Relaxed structures from a DFT study of interstitial H near the interface of Al2O3 on As-terminated In0.5Ga0.5As(001)

They can include metastable forms and reference structures, such as a clean host or a free molecule. Learned potentials proposed many of the starting structures, and made any amorphous part.

A periodic cell (Al58As56Ga24H5In24O81, charge -1), relaxed in r2SCAN:
248
Lattice="11.849 0 0 0 11.7451 0 -0.5169 -0.4714 31.2563" pbc="T T T"
As 0.888 0.723 0.232
As 8.065 7.755 0.25
As 4.133 4.815 0.256
As 10.569 4.897 0.433
As 7.555 2.035 0.465
H 5.259 5.815 0.462
As 0.587 6.557 0.54
As 9.502 9.743 0.646
As 3.366 9.351 0.687
In 11.703 2.765 1.525
In 5.716 8.731 1.554
Ga 2.599 11.505 1.639
Ga 8.353 0.032 1.733
In 5.556 2.974 1.782
Ga 2.565 5.79 1.906
Ga 8.915 5.969 1.909
In 11.594 8.684 1.902
As 3.973 1.348 3.111
As 9.966 1.418 3.084
As 7.263 4.494 3.178
As 4.112 7.24 3.233
As 7.159 10.181 3.233
As 1.345 4.139 3.27
As 1.314 10.181 3.331
As 10.06 7.338 3.538
Ga 8.601 2.894 4.561
In 11.486 -0.06 4.655
In 5.576 -0.045 4.657
Ga 2.721 2.759 4.719
Ga 2.725 8.685 4.701
In 11.654 5.671 4.753
In 5.641 5.79 4.762
Ga 8.568 8.79 4.793
As 7.26 1.398 6.084
As 1.311 1.327 6.165
As 4.082 4.237 6.185
As 9.954 4.271 6.16
As 1.377 7.208 6.177
As 7.22 7.287 6.222
As 4.051 10.192 6.171
As 9.968 10.227 6.211
Ga 8.601 -0.045 7.606
In 5.694 2.803 7.643
In 11.586 2.823 7.615
Ga 2.722 5.732 7.613
Ga 8.613 5.787 7.609
In 11.593 8.692 7.609
Ga 2.68 11.624 7.635
In 5.642 8.757 7.68
As 4.077 1.336 9.106
As 9.99 1.364 9.085
As 1.343 4.295 9.082
As 7.266 4.318 9.1
As 4.063 7.204 9.081
As 9.981 7.237 9.094
As 1.339 10.149 9.107
As 7.274 10.228 9.108
In 11.591 -0.105 10.548
Ga 2.719 2.833 10.532
Ga 8.656 2.85 10.522
In 11.564 5.735 10.542
Ga 2.703 8.643 10.542
In 5.689 -0.092 10.611
In 5.644 5.764 10.576
Ga 8.631 8.738 10.556
As 1.332 1.403 11.991
As 7.313 1.436 12.025
As 10.022 4.232 12.043
As 1.309 7.187 12.003
As 7.252 7.249 12.01
As 4.122 10.072 11.984
As 10.021 10.187 12.044
As 4.073 4.263 12.059
Ga 2.74 -0.139 13.295
Ga 8.612 5.73 13.396
Ga 8.708 0.004 13.473
Ga 2.624 5.694 13.472
In 11.607 8.671 13.495
In -0.217 2.817 13.593
In 5.751 2.871 13.557
In 5.699 8.673 13.586
As 4.105 1.256 14.769
As 1.377 10.257 14.801
As 3.956 7.146 14.916
As 9.924 7.156 14.865
As 7.368 10.296 14.885
As 10.08 1.359 15.133
As 1.349 4.268 15.126
As 7.289 4.44 15.053
Ga 8.737 8.796 16.298
Ga 2.813 8.888 16.267
In 5.584 -0.182 16.372
Ga 2.76 2.544 16.38
Ga 8.661 2.938 16.463
In 5.475 5.751 16.538
In 11.497 5.809 16.464
In -0.138 -0.22 16.587
As 0.714 7.997 17.497
As 6.549 7.987 17.494
H 8.398 0.332 17.742
As 2.091 0.574 17.713
As 4.564 3.544 17.685
As 7.291 1.373 17.78
As 10.595 9.482 17.908
As 4.638 9.611 17.862
As 9.994 4.513 18.232
H 1.024 7.693 18.95
Al 3.034 3.932 19.397
O 1.44 4.668 19.733
O 9.655 -0.204 19.758
Al -0.137 3.768 19.829
O 6.905 5.897 19.782
O 0.012 1.987 19.924
Al 6.947 7.853 19.875
Al 1.578 1.06 19.999
Al 8.656 5.716 19.95
Al 7.459 1.76 20.21
O 6.988 9.627 20.169
O 4.556 0.321 20.343
O 8.803 7.493 20.366
Al 10.423 1.108 20.508
O 2.772 2.446 20.486
O 9.13 2.373 20.505
O 3.849 5.144 20.527
Al 8.383 10.682 20.5
O 6.061 2.775 20.721
Al 5.685 10.819 20.654
Al 4.467 1.929 20.799
Al 5.497 5.743 20.825
O 7.176 0.17 20.967
Al 2.188 5.813 21.031
O 5.499 7.512 21.059
O 1.156 -0.105 21.221
O 2.708 7.492 21.41
O 11.172 3.878 21.563
O 8.741 4.99 21.592
O 0.456 6.401 21.565
Al 9.893 8.242 21.622
O -0.25 8.893 21.822
O 9.189 9.871 21.856
Al 9.336 3.361 22.001
Al 4.212 8.299 22.024
O 4.815 10.013 22.042
O 10.514 0.852 22.296
Al 0.719 10.414 22.321
O 6.222 5.136 22.366
Al 1.154 7.866 22.355
O 4.359 2.654 22.503
Al 6.151 3.337 22.463
O 1.995 4.708 22.496
O 7.797 2.583 22.625
Al 0.204 5.013 22.584
Al 7.876 5.931 22.894
O 9.331 7.156 22.947
Al 2.732 3.21 22.959
O 2 9.412 22.997
Al 9.777 10.842 23.204
Al 11.369 1.94 23.398
O 1.258 2.354 23.486
Al 4.867 10.958 23.603
O 5.946 0.748 23.724
O 10.1 3.147 23.67
O 4.165 7.686 23.727
O -0.372 10.795 23.751
O 8.511 0.012 23.965
Al 7.532 1.481 23.978
O 7.121 7.165 24.14
O 1.315 7.318 24.053
O 3.608 0.492 24.162
O 6.096 3.148 24.294
O -0.325 5.224 24.267
O 8.248 4.909 24.366
O 6.211 10.027 24.411
Al 4.716 1.894 24.514
O 9.127 9.442 24.531
Al 8.845 7.724 24.568
Al 2.646 8.561 24.555
O 3.288 3.282 24.721
Al 5.467 7.181 24.804
O 3.829 9.935 24.838
Al 9.95 4.54 24.859
Al 7.799 10.475 25.008
O -0.268 1.476 25.16
Al 6.717 4.515 25.195
Al 1.521 2.368 25.343
O 5.219 5.474 25.341
Al 0.896 6.107 25.27
Al -0.131 -0.327 25.377
Al 3.062 -0.356 25.685
O 8.069 1.719 25.721
O 9.641 6.844 25.836
Al 3.698 4.609 25.896
O 2.522 5.847 25.917
O 1.373 10.711 25.885
Al 5.403 9.844 26.031
O 2.502 1.252 26.311
Al 9.849 1.73 26.309
O 5.095 1.866 26.316
O 0.992 3.641 26.347
O 9.934 3.634 26.33
O 5.421 8.081 26.341
O 2.277 8.392 26.317
O 10.275 -0.119 26.381
O 7.16 10.343 26.63
O 6.88 3.942 26.823
O 0.335 6.65 26.847
Al 6.751 2.149 26.854
O 4.392 11.019 26.913
Al 10.625 7.458 27.17
O 11.166 9.157 27.173
Al 1.149 9.487 27.313
O 3.586 3.778 27.493
Al 2.169 6.895 27.492
Al 3.583 1.955 27.58
Al 10.603 10.712 27.893
O 9.749 1.989 28.08
Al 1.147 3.63 28.076
Al 9.812 3.791 28.125
Al 5.218 7.544 28.064
O 3.891 6.389 28.187
O 8.393 8.459 28.324
Al 7.667 10.052 28.34
O 0.435 11.062 28.317
Al 6.813 4.74 28.411
O 6.604 6.485 28.445
O 7.208 1.776 28.505
O 1.9 2.074 28.654
O -0.447 4.122 28.746
O 8.536 4.877 28.722
O 1.72 5.289 28.721
O 1.699 8.336 28.651
Al 4.691 11.044 28.7
O 9.09 11.113 28.693
O 10.362 6.737 28.781
O 4.521 8.98 28.792
O 4.545 1.201 28.878
Al 3.711 4.8 29.028
Al 8.443 6.862 29.078
Al 8.734 1.054 29.247
O 6.356 10.81 29.152
O 2.899 10.948 29.188
Al 1.506 0.39 29.347
O 5.543 3.872 29.258
Al -0.061 5.752 29.398
Al 2.947 9.176 29.621
Al 5.852 2.072 29.693
H 9.435 9.472 30.48
H 9.507 1.3 30.593

A periodic cell (Al58As56Ga24H5In24O81, charge +1), relaxed in r2SCAN:
248
Lattice="11.849 0 0 0 11.7451 0 -0.5169 -0.4714 31.2563" pbc="T T T"
As 0.895 0.757 0.197
As 7.976 2.129 0.221
As 4.151 4.75 0.197
As 0.609 6.567 0.289
As 8.096 7.881 0.306
As 10.592 4.899 0.423
H 5.247 5.787 0.4
As 3.43 9.408 0.652
As 9.629 9.805 0.669
In 11.785 2.779 1.541
In 5.718 8.815 1.649
Ga 2.616 11.526 1.616
In 5.708 2.997 1.697
Ga 8.519 0.085 1.762
Ga 2.556 5.789 1.799
In 11.732 8.631 1.829
Ga 8.979 6.016 1.896
As 4.086 1.354 3.004
As 10.076 1.45 3.122
As 7.375 4.472 3.116
As 1.383 4.196 3.238
As 4.129 7.21 3.171
As 7.251 10.252 3.222
As 1.371 10.174 3.302
As 10.152 7.366 3.498
Ga 2.814 2.793 4.644
Ga 8.682 2.889 4.596
In 5.63 -0.021 4.659
In 5.681 5.761 4.694
Ga 2.785 8.681 4.679
In 11.57 11.663 4.678
In 11.7 5.693 4.775
Ga 8.647 8.807 4.774
As 1.41 1.349 6.109
As 7.308 1.416 6.082
As 7.27 7.274 6.146
As 4.11 10.19 6.141
As 4.14 4.24 6.156
As 10.014 4.28 6.165
As 1.435 7.227 6.168
As 10.025 10.229 6.213
Ga 2.746 -0.112 7.619
Ga 8.65 -0.042 7.612
In 11.664 2.816 7.605
Ga 2.775 5.741 7.606
Ga 8.652 5.797 7.604
In 11.651 8.696 7.629
In 5.74 2.814 7.653
In 5.705 8.743 7.651
As 4.128 1.336 9.101
As 10.047 1.37 9.07
As 1.396 4.305 9.073
As 7.311 4.332 9.095
As 4.119 7.211 9.067
As 10.024 7.239 9.086
As 1.397 10.17 9.096
As 7.319 10.222 9.09
Ga 2.764 2.835 10.535
Ga 8.705 2.856 10.521
Ga 2.753 8.653 10.541
In 5.735 -0.101 10.615
In 11.636 -0.103 10.554
In 11.606 5.736 10.551
In 5.685 5.771 10.586
Ga 8.676 8.742 10.562
As 1.372 1.409 11.991
As 7.355 1.436 12.02
As 1.35 7.201 12.003
As 7.292 7.257 12.011
As 4.163 10.074 11.995
As 10.065 10.188 12.048
As 10.059 4.236 12.051
As 4.11 4.268 12.06
Ga 2.774 -0.134 13.305
Ga 8.643 5.74 13.409
Ga 8.746 0.003 13.482
Ga 2.658 5.7 13.483
In -0.201 8.678 13.519
In -0.181 2.813 13.603
In 5.781 2.867 13.561
In 5.736 8.664 13.604
As 4.124 1.266 14.787
As 1.42 10.27 14.829
As 3.994 7.136 14.942
As 9.959 7.159 14.883
As 7.404 10.29 14.894
As 10.119 1.353 15.143
As 1.378 4.27 15.138
As 7.308 4.441 15.06
Ga 8.775 8.801 16.325
Ga 2.837 8.873 16.291
In 5.609 -0.188 16.364
Ga 2.771 2.546 16.406
Ga 8.69 2.939 16.457
In 11.517 5.797 16.488
In -0.099 -0.217 16.625
In 5.504 5.734 16.582
As 0.747 7.983 17.514
As 6.574 7.984 17.515
H 8.406 0.333 17.719
As 2.118 0.607 17.787
As 7.304 1.377 17.75
As 4.549 3.52 17.764
As 10.637 9.477 17.943
As 4.67 9.621 17.882
As 9.991 4.494 18.241
H 1.076 7.691 18.965
Al 2.996 3.943 19.45
O 9.575 -0.249 19.731
O 1.395 4.652 19.773
O 6.867 5.882 19.823
Al -0.173 3.73 19.868
Al 8.626 5.693 19.949
Al 6.906 7.826 19.905
O -0.005 1.94 19.979
Al 1.578 1.038 20.09
Al 7.448 1.734 20.174
O 6.923 9.591 20.206
O 4.477 0.341 20.336
O 8.77 7.467 20.375
Al 10.388 1.036 20.481
O 9.123 2.318 20.51
Al 8.305 10.658 20.509
O 3.808 5.142 20.585
Al 5.584 10.793 20.59
O 2.733 2.494 20.705
O 6.085 2.79 20.708
Al 4.494 1.954 20.771
O 7.092 0.155 20.926
Al 5.464 5.728 20.874
Al 2.118 5.815 21.072
O 5.441 7.492 21.098
O 1.172 -0.15 21.29
O 2.618 7.484 21.465
O 11.144 3.841 21.603
O 8.736 4.939 21.581
O 0.373 6.363 21.641
Al 9.85 8.23 21.622
O -0.299 8.866 21.862
O 9.138 9.857 21.855
Al 9.332 3.307 21.996
Al 4.136 8.286 22.033
O 4.706 10.011 22.01
O 10.504 0.718 22.263
O 6.235 5.117 22.407
Al 0.679 10.366 22.363
O 4.426 2.623 22.524
Al 6.176 3.321 22.463
O 1.971 4.715 22.523
Al 1.06 7.807 22.458
O 7.788 2.542 22.631
Al 2.704 3.144 22.721
Al 0.179 4.959 22.656
Al 7.922 5.881 22.891
O 9.28 7.147 22.948
O 1.92 9.35 23.086
Al 9.762 10.847 23.176
Al 11.403 1.81 23.344
O 1.245 2.351 23.346
Al 4.795 10.946 23.568
O 10.089 2.966 23.661
O 5.909 0.712 23.779
O 4.101 7.685 23.752
O 11.436 10.737 23.8
O 8.486 0.008 23.962
Al 7.49 1.464 23.99
O 3.55 0.484 24.125
O 7.1 7.034 24.221
O 1.203 7.244 24.176
O 6.132 3.145 24.329
O 6.13 9.942 24.336
Al 4.651 1.922 24.437
O 8.322 4.84 24.359
O -0.399 5.127 24.351
O 9.06 9.426 24.509
O 3.231 3.279 24.625
Al 8.814 7.708 24.571
Al 2.578 8.521 24.597
Al 5.418 7.178 24.799
Al 9.949 4.271 24.864
O 3.771 9.931 24.875
Al 7.709 10.441 24.894
O -0.101 1.407 25.078
Al 6.703 4.629 25.11
Al 1.528 2.384 25.221
O 5.138 5.47 25.305
Al -0.109 -0.325 25.388
Al 0.812 5.992 25.425
Al 3.028 -0.323 25.674
O 7.96 1.657 25.764
Al 3.619 4.595 25.81
O 9.607 6.943 25.881
O 1.369 10.703 25.948
O 2.5 5.891 26.001
Al 5.333 9.847 25.981
O 1.022 3.718 26.239
O 2.471 1.288 26.279
O 4.989 1.966 26.27
O 5.417 8.084 26.344
O 10.316 -0.096 26.442
O 9.911 3.41 26.399
O 2.223 8.383 26.357
Al 9.622 1.578 26.481
O 7.096 10.375 26.537
Al 6.627 2.321 26.731
O 6.94 4.103 26.765
O 4.417 11.097 26.887
O 0.241 6.585 27.104
Al 10.501 7.546 27.219
O 11.174 9.185 27.317
Al 1.165 9.517 27.38
Al 3.55 2.003 27.524
O 3.536 3.824 27.459
Al 2.278 6.955 27.537
Al 1.231 3.66 27.985
Al 10.646 10.784 27.996
Al 5.345 7.601 28.076
Al 9.868 3.535 28.198
O 8.37 8.588 28.231
Al 7.677 10.142 28.185
O 9.529 1.809 28.277
O 3.986 6.494 28.26
O 6.99 2.013 28.395
Al 6.867 4.772 28.395
O 0.493 11.087 28.379
O 6.78 6.526 28.469
O 1.898 2.103 28.614
O -0.409 4.117 28.639
Al 4.778 11.228 28.646
O 1.8 5.307 28.676
O 1.85 8.405 28.695
O 9.08 11.112 28.736
O 10.138 6.719 28.775
O 4.777 9.127 28.805
O 4.503 1.333 28.895
O 8.536 4.46 28.986
Al 3.714 4.862 28.985
Al -0.05 5.847 29.033
O 6.556 11.211 29.017
Al 8.101 0.837 29.209
O 5.492 4.068 29.212
Al 8.396 7.185 29.215
O 3.012 11.022 29.187
Al 1.576 0.437 29.349
Al 3.131 9.263 29.608
Al 5.75 2.314 29.679
H 8.91 4.512 29.985
H 9.492 9.55 30.483

A periodic cell (Al58As56Ga24H5In24O81, charge +1), relaxed in r2SCAN:
248
Lattice="11.849 0 0 0 11.7451 0 -0.5169 -0.4714 31.2563" pbc="T T T"
As 0.939 0.659 0.197
As 7.955 2.093 0.221
As 4.154 4.728 0.193
As 8.099 7.763 0.242
H 5.258 5.755 0.387
As 0.702 6.576 0.432
As 3.463 9.339 0.625
As 9.594 9.717 0.629
As 10.766 4.892 0.835
In 5.766 8.732 1.602
Ga 2.672 11.449 1.622
Ga 8.51 0.025 1.731
In 0.079 2.594 1.659
In 5.725 2.957 1.674
Ga 2.64 5.737 1.877
In 11.69 8.654 1.885
Ga 8.872 6.08 1.964
As 4.108 1.321 3.007
As 10.069 1.381 3.132
As 7.368 4.431 3.137
As 4.172 7.197 3.203
As 7.254 10.197 3.211
As 1.434 4.153 3.301
As 1.397 10.149 3.323
As 10.153 7.345 3.552
Ga 8.696 2.853 4.606
In 5.652 -0.063 4.653
Ga 2.856 2.739 4.693
In 5.701 5.734 4.729
Ga 2.804 8.653 4.7
In 11.586 11.626 4.705
In 11.714 5.661 4.814
Ga 8.646 8.793 4.805
As 1.424 1.314 6.136
As 7.321 1.379 6.086
As 4.167 4.209 6.186
As 10.023 4.242 6.181
As 1.455 7.2 6.186
As 7.283 7.25 6.174
As 4.128 10.166 6.153
As 10.038 10.202 6.239
Ga 8.665 -0.063 7.629
In 11.68 2.788 7.625
Ga 2.792 5.711 7.626
Ga 8.666 5.771 7.623
In 11.666 8.667 7.649
Ga 2.763 11.601 7.639
In 5.767 2.78 7.674
In 5.716 8.72 7.671
As 4.143 1.31 9.114
As 10.059 1.348 9.085
As 1.408 4.282 9.087
As 7.327 4.308 9.111
As 4.13 7.188 9.08
As 10.037 7.213 9.101
As 1.41 10.144 9.111
As 7.33 10.202 9.102
Ga 2.778 2.813 10.546
Ga 8.72 2.836 10.537
In 5.749 -0.122 10.631
In 11.649 -0.124 10.567
In 5.697 5.749 10.598
In 11.62 5.715 10.566
Ga 2.765 8.629 10.556
Ga 8.688 8.723 10.573
As 1.383 1.392 11.998
As 7.366 1.421 12.029
As 1.361 7.182 12.013
As 7.302 7.24 12.017
As 4.175 10.054 12.004
As 4.121 4.248 12.067
As 10.072 4.218 12.062
As 10.074 10.172 12.054
Ga 2.786 -0.151 13.311
Ga 8.654 5.725 13.414
Ga 8.758 -0.009 13.49
Ga 2.669 5.681 13.49
In -0.191 8.665 13.523
In -0.168 2.797 13.614
In 5.793 2.853 13.57
In 5.748 8.647 13.615
As 4.134 1.253 14.788
As 1.425 10.26 14.828
As 4.002 7.12 14.943
As 9.966 7.15 14.881
As 7.411 10.282 14.895
As 10.126 1.345 15.15
As 1.387 4.258 15.144
As 7.317 4.432 15.061
Ga 8.781 8.792 16.322
Ga 2.845 8.865 16.284
In 5.618 -0.195 16.37
Ga 2.78 2.531 16.408
Ga 8.698 2.937 16.464
In 11.525 5.793 16.486
In -0.093 -0.226 16.628
In 5.514 5.726 16.586
As 0.754 7.979 17.509
As 6.581 7.98 17.508
H 8.416 0.33 17.724
As 2.124 0.594 17.785
As 7.313 1.371 17.754
As 4.56 3.512 17.758
As 10.64 9.469 17.937
As 4.668 9.61 17.871
As 9.985 4.509 18.234
H 1.08 7.688 18.96
Al 3.004 3.963 19.433
O 9.6 -0.237 19.728
O 1.402 4.675 19.745
Al -0.169 3.754 19.85
O 6.875 5.9 19.814
Al 6.916 7.849 19.899
O -0.003 1.967 19.958
Al 8.631 5.714 19.953
Al 1.576 1.067 20.079
Al 7.461 1.752 20.176
O 6.937 9.62 20.181
O 4.51 0.367 20.312
O 8.772 7.487 20.387
Al 10.399 1.055 20.481
O 9.132 2.339 20.506
Al 8.326 10.675 20.504
O 3.817 5.171 20.556
Al 5.616 10.828 20.599
O 2.739 2.515 20.666
O 6.099 2.809 20.699
Al 4.5 1.981 20.75
O 7.12 0.175 20.936
Al 5.473 5.753 20.866
Al 2.127 5.849 21.036
O 5.453 7.52 21.081
O 1.153 -0.107 21.282
O 2.63 7.525 21.41
O 11.147 3.873 21.579
O 8.741 4.963 21.584
O 0.383 6.398 21.6
Al 9.851 8.25 21.637
O -0.3 8.902 21.836
O 9.132 9.874 21.864
Al 9.338 3.33 21.994
Al 4.143 8.324 22
O 4.731 10.042 22.001
O 10.5 0.74 22.263
O 6.241 5.14 22.399
Al 1.077 7.856 22.394
Al 0.664 10.407 22.356
O 4.419 2.661 22.497
Al 6.183 3.339 22.451
O 1.985 4.766 22.495
O 7.798 2.561 22.633
Al 0.188 4.992 22.621
Al 2.708 3.194 22.715
Al 7.928 5.908 22.896
O 9.294 7.166 22.969
O 1.936 9.399 23.034
Al 9.75 10.861 23.191
Al 11.414 1.842 23.323
O 1.242 2.415 23.308
Al 4.801 10.98 23.561
O 5.899 0.747 23.739
O 10.104 3.001 23.654
O 4.104 7.721 23.711
O 11.423 10.739 23.804
O 8.483 0.021 23.992
Al 7.485 1.477 23.99
O 3.541 0.517 24.107
O 1.224 7.303 24.104
O 7.099 7.063 24.218
O 6.12 3.16 24.306
O -0.394 5.169 24.315
Al 4.642 1.947 24.413
O 8.32 4.864 24.363
O 6.142 10.003 24.352
O 9.071 9.437 24.519
O 3.22 3.299 24.61
Al 8.82 7.717 24.602
Al 2.588 8.57 24.552
Al 5.403 7.191 24.768
O 3.775 9.969 24.843
Al 9.96 4.301 24.862
Al 7.726 10.445 24.937
O -0.051 1.41 25.019
Al 6.687 4.64 25.087
Al 1.526 2.395 25.206
O 5.122 5.487 25.262
Al 0.818 6.076 25.333
Al -0.12 -0.29 25.382
Al 3.03 -0.296 25.658
O 7.922 1.668 25.781
Al 3.613 4.613 25.791
O 2.481 5.894 25.943
O 9.589 6.963 25.939
O 1.365 10.736 25.929
Al 5.331 9.852 25.973
O 4.955 1.965 26.246
O 2.461 1.301 26.279
O 0.98 3.679 26.255
O 5.347 8.093 26.307
O 2.242 8.429 26.315
O 9.882 3.457 26.407
O 10.328 0.011 26.467
Al 9.56 1.651 26.551
O 7.12 10.269 26.578
Al 6.577 2.33 26.729
O 6.849 4.096 26.735
O 4.424 11.108 26.871
O 0.301 6.668 26.962
Al 10.583 7.556 27.227
O 11.165 9.237 27.262
Al 1.156 9.549 27.336
O 3.537 3.849 27.437
Al 3.526 2.031 27.512
Al 2.195 6.982 27.463
Al 1.111 3.637 27.991
Al 5.244 7.613 28.036
Al 10.641 10.814 27.979
Al 9.712 3.704 28.214
O 3.869 6.52 28.239
Al 7.7 10.031 28.239
O 9.41 1.931 28.328
Al 6.786 4.823 28.338
O 6.922 2.026 28.4
O 6.626 6.563 28.414
O 8.402 8.472 28.36
O 0.483 11.115 28.37
O 1.866 2.122 28.624
Al 4.771 11.218 28.631
O 11.348 4.118 28.704
O 1.716 5.274 28.694
O 1.798 8.43 28.658
O 9.067 11.114 28.714
O 8.495 4.879 28.775
O 10.327 6.766 28.821
O 4.734 9.147 28.78
O 4.469 1.335 28.887
Al 3.651 4.879 28.957
O 6.563 11.182 29.001
Al 8.439 6.867 29.076
Al 8.026 0.815 29.18
O 5.447 4.09 29.209
Al -0.036 5.789 29.213
O 2.999 11.027 29.179
Al 1.578 0.446 29.329
Al 3.09 9.265 29.576
Al 5.694 2.344 29.676
H 9.506 9.428 30.455
H 9.698 4.331 30.694

A periodic cell (Al58As56Ga24H5In24O81, charge +1), relaxed in r2SCAN:
248
Lattice="11.849 0 0 0 11.7451 0 -0.5169 -0.4714 31.2563" pbc="T T T"
As 0.967 0.734 0.218
As 7.47 1.64 0.204
As 4.158 4.696 0.194
As 8.151 7.743 0.267
As 10.665 4.824 0.407
H 5.253 5.737 0.38
As 0.698 6.464 0.477
As 3.509 9.368 0.62
As 9.668 9.656 0.685
In 0.024 2.757 1.554
In 5.816 8.689 1.555
Ga 2.687 11.475 1.607
In 5.687 3.027 1.83
Ga 2.65 5.682 1.909
Ga 9.059 5.96 1.881
In 11.792 8.568 1.903
Ga 8.759 11.493 2.133
As 4.12 1.297 3.06
As 7.457 4.44 3.148
As 10.157 1.426 3.179
As 4.205 7.175 3.186
As 1.442 4.103 3.326
As 1.443 10.14 3.317
As 7.22 10.069 3.341
As 10.186 7.296 3.537
In 5.669 -0.066 4.714
Ga 2.867 2.712 4.723
Ga 8.711 2.838 4.652
In 5.742 5.724 4.722
Ga 2.843 8.633 4.699
In 11.649 11.601 4.734
In 11.751 5.641 4.811
Ga 8.691 8.694 4.863
As 7.352 1.362 6.125
As 1.455 1.294 6.182
As 4.2 4.197 6.186
As 10.059 4.232 6.202
As 1.489 7.183 6.189
As 7.306 7.194 6.227
As 4.146 10.139 6.181
As 10.073 10.171 6.243
Ga 8.703 -0.095 7.647
Ga 2.826 5.698 7.631
In 5.785 2.772 7.693
In 11.701 2.774 7.651
Ga 8.7 5.733 7.663
In 11.703 8.645 7.661
In 5.742 8.7 7.695
Ga 2.788 11.572 7.675
As 4.169 1.294 9.133
As 10.084 1.327 9.104
As 1.439 4.271 9.096
As 7.35 4.281 9.141
As 4.153 7.169 9.099
As 10.069 7.198 9.118
As 1.433 10.119 9.139
As 7.359 10.183 9.119
In -0.175 -0.141 10.586
In 5.777 -0.138 10.647
Ga 2.802 2.8 10.559
Ga 8.744 2.812 10.559
In 5.721 5.734 10.617
In 11.65 5.698 10.58
Ga 2.792 8.608 10.578
Ga 8.716 8.706 10.588
As 1.405 1.381 12.011
As 7.388 1.404 12.049
As 1.384 7.166 12.031
As 7.325 7.229 12.03
As 4.199 10.04 12.019
As 4.141 4.235 12.081
As 10.096 4.204 12.074
As 10.095 10.159 12.069
Ga 2.807 -0.162 13.32
Ga 8.677 5.713 13.423
Ga 8.78 -0.021 13.506
Ga 2.689 5.667 13.507
In -0.17 8.652 13.535
In -0.146 2.785 13.626
In 5.813 2.841 13.582
In 5.77 8.634 13.63
As 4.15 1.245 14.797
As 1.442 10.253 14.836
As 9.984 7.142 14.889
As 7.431 10.272 14.906
As 4.019 7.109 14.956
As 7.333 4.426 15.067
As 10.144 1.337 15.161
As 1.404 4.248 15.158
Ga 8.799 8.783 16.332
Ga 2.859 8.857 16.29
In 5.635 -0.202 16.373
Ga 2.792 2.516 16.417
Ga 8.713 2.934 16.468
In 11.541 5.787 16.494
In -0.078 -0.234 16.637
In 5.532 5.714 16.599
As 0.769 7.972 17.516
As 6.593 7.975 17.507
H 8.429 0.328 17.725
As 2.138 0.581 17.793
As 7.325 1.369 17.751
As 4.569 3.5 17.769
As 10.656 9.462 17.947
As 4.681 9.607 17.872
As 9.985 4.516 18.233
H 1.097 7.683 18.967
Al 3.001 3.975 19.425
O 9.603 -0.23 19.718
O 1.4 4.684 19.732
Al -0.17 3.761 19.845
O 6.875 5.905 19.813
O -0.003 1.975 19.946
Al 6.918 7.858 19.898
Al 8.631 5.722 19.953
Al 1.576 1.076 20.077
Al 7.466 1.761 20.171
O 6.938 9.63 20.168
O 4.516 0.389 20.291
O 8.768 7.496 20.388
Al 10.4 1.064 20.471
O 9.134 2.349 20.501
O 3.816 5.184 20.545
Al 8.325 10.686 20.495
Al 5.614 10.841 20.575
Al 4.508 2.006 20.722
O 2.736 2.53 20.663
O 6.112 2.827 20.686
O 7.119 0.185 20.926
Al 5.472 5.763 20.863
Al 2.123 5.864 21.02
O 5.453 7.53 21.072
O 1.144 -0.094 21.28
O 2.625 7.541 21.385
O 11.147 3.874 21.576
O 8.745 4.971 21.582
O 0.376 6.41 21.579
Al 9.844 8.265 21.638
O -0.309 8.915 21.828
O 9.126 9.891 21.859
Al 9.335 3.336 21.995
Al 4.136 8.34 21.979
O 4.72 10.059 21.972
O 10.495 0.753 22.254
Al 6.187 3.349 22.44
O 6.244 5.151 22.396
Al 1.073 7.87 22.371
Al 0.653 10.42 22.353
O 4.426 2.68 22.476
O 1.983 4.782 22.479
O 7.798 2.565 22.629
Al 0.183 5.007 22.607
Al 2.709 3.207 22.681
Al 7.934 5.918 22.894
O 9.293 7.178 22.969
O 1.929 9.412 23.015
Al 9.743 10.882 23.184
Al 11.413 1.861 23.304
O 1.24 2.436 23.276
Al 4.789 10.999 23.531
O 5.893 0.76 23.737
O 10.098 3.009 23.656
O 4.1 7.736 23.687
O 11.413 10.754 23.801
O 8.477 0.042 23.993
Al 7.473 1.497 24
O 3.53 0.538 24.074
O 1.232 7.307 24.073
O 7.096 7.067 24.217
O 6.125 3.169 24.298
O 11.442 5.184 24.297
O 6.128 10.01 24.314
Al 4.634 1.965 24.397
O 8.323 4.872 24.359
Al 2.583 8.579 24.531
O 9.066 9.448 24.5
O 3.22 3.317 24.582
Al 8.82 7.728 24.605
Al 5.394 7.202 24.748
O 3.763 9.988 24.808
Al 9.96 4.306 24.872
Al 7.711 10.446 24.9
O -0.042 1.43 24.994
Al 6.682 4.662 25.067
Al 1.524 2.419 25.166
O 5.112 5.499 25.236
Al 0.824 6.081 25.303
Al -0.129 -0.26 25.374
Al 3.015 -0.277 25.622
O 7.895 1.676 25.804
Al 3.604 4.632 25.766
O 2.488 5.924 25.921
Al 5.314 9.861 25.934
O 1.354 10.764 25.918
O 9.575 6.982 25.952
O 2.45 1.322 26.239
O 4.939 1.995 26.234
O 0.982 3.717 26.205
O 5.319 8.107 26.284
O 2.241 8.463 26.295
O 9.862 3.469 26.428
O 10.327 0.054 26.47
O 7.115 10.238 26.537
Al 9.535 1.679 26.568
Al 6.552 2.37 26.735
O 6.826 4.131 26.722
O 4.414 11.129 26.827
O 0.313 6.711 26.897
Al 10.605 7.558 27.224
O 11.158 9.257 27.249
Al 1.149 9.576 27.319
O 3.511 3.875 27.418
Al 2.162 7.013 27.438
Al 3.489 2.057 27.48
Al 1.101 3.667 27.944
Al 5.214 7.645 28.017
Al 10.634 10.829 27.968
O 3.838 6.557 28.232
Al 7.705 10.027 28.192
Al 9.688 3.729 28.266
Al 6.759 4.885 28.312
O 9.353 1.948 28.353
O 6.884 2.101 28.429
O 6.604 6.619 28.409
O 8.428 8.488 28.376
O 0.469 11.14 28.366
O 1.843 2.142 28.581
O 1.789 8.464 28.641
Al 4.746 11.235 28.58
O 11.35 4.116 28.657
O 1.694 5.289 28.691
O 9.052 11.129 28.693
O 4.434 1.359 28.847
O 8.464 4.93 28.751
O 10.355 6.769 28.822
O 4.723 9.19 28.757
Al 3.604 4.918 28.937
O 6.56 11.219 28.891
Al 7.974 0.819 29.106
Al 8.457 6.877 29.078
O 5.41 4.159 29.184
O 2.985 11.053 29.155
Al 1.562 0.474 29.32
Al -0.069 5.743 29.313
Al 5.594 2.42 29.64
Al 3.076 9.293 29.561
H 9.432 9.618 30.531
H 5.981 0.027 31.233
